Trigonal Pb2As2S3Po2 from first principles

This crystal was built from Pb2Bi2S3Po2 (P-3m1; itself a constructed crystal) by replacing Bi by In, then replacing In by As.

Method
Structure relaxed by rVV10 in our DFT code. Also run on that structure: the hybrid HSE06 (our DFT code).

Computing times, on virtual CPUs of a shared AMD EPYC server
Method | k-points | One run
rVV10 (our DFT code) | 9×9×2 | 58 s on 1 CPU
r2SCAN+rVV10 (our DFT code) | 9×9×2 | 44 s on 1 CPU
MS0 (VASP) | 9×9×2 | not given
HSE06 (our DFT code) | 5×5×1 | 74 s on 2 CPUs
N12-SX (VASP) | 5×5×1 | not given
One run is the wall time to compute the 9-atom cell from scratch, at fixed geometry with those k-points, plus any analysis of its bands, orbitals and charges, which differs between methods.

Spin-orbit coupling is left out of the properties listed below, though the crystal holds Pb. The formation energy's elemental references include the S8 molecule. Spin-orbit coupling splits the 6p bands of Po by 2 eV or more, so the gaps, masses and densities of states of a method without it are rough. The geometry comes from the rVV10 functional, which tends to make lattice constants too large, by up to about 3%.

Structure
The crystal is trigonal (P-3m1). Its primitive cell in JSON:
{"lattice_angstrom": [[-2.081, 3.6044, 0.0], [-2.081, -3.6044, 0.0], [0.0, 0.0, 16.6971]], "species": ["S", "S", "S", "Pb", "Pb", "As", "As", "Po", "Po"], "fractional": [[0.0, 0.0, 0.0], [0.3333, 0.6667, 0.7875], [0.6667, 0.3333, 0.2125], [0.3333, 0.6667, 0.1073], [0.6667, 0.3333, 0.8927], [0.0, 0.0, 0.3064], [0.0, 0.0, 0.6936], [0.3333, 0.6667, 0.4069], [0.6667, 0.3333, 0.5931]]}

Stability
At 0 K, rVV10 finds a vibration that is very soft or unstable, though local-orbital LDA in the program CP2K finds no imaginary vibration at the zone centre.

Properties
Property | rVV10 | HSE06
Band gap (eV) | 0.08 | 0.41
Formation energy (eV/atom) | −0.311 | n/a
Volume per atom (Å³) | 27.83 | n/a
Bulk modulus (GPa) | 45 | n/a

The rVV10 gap is so narrow that the bands may be crossed or inverted. Local-orbital LDA in the program CP2K disagrees on the volume per atom, giving 25.29 Å³.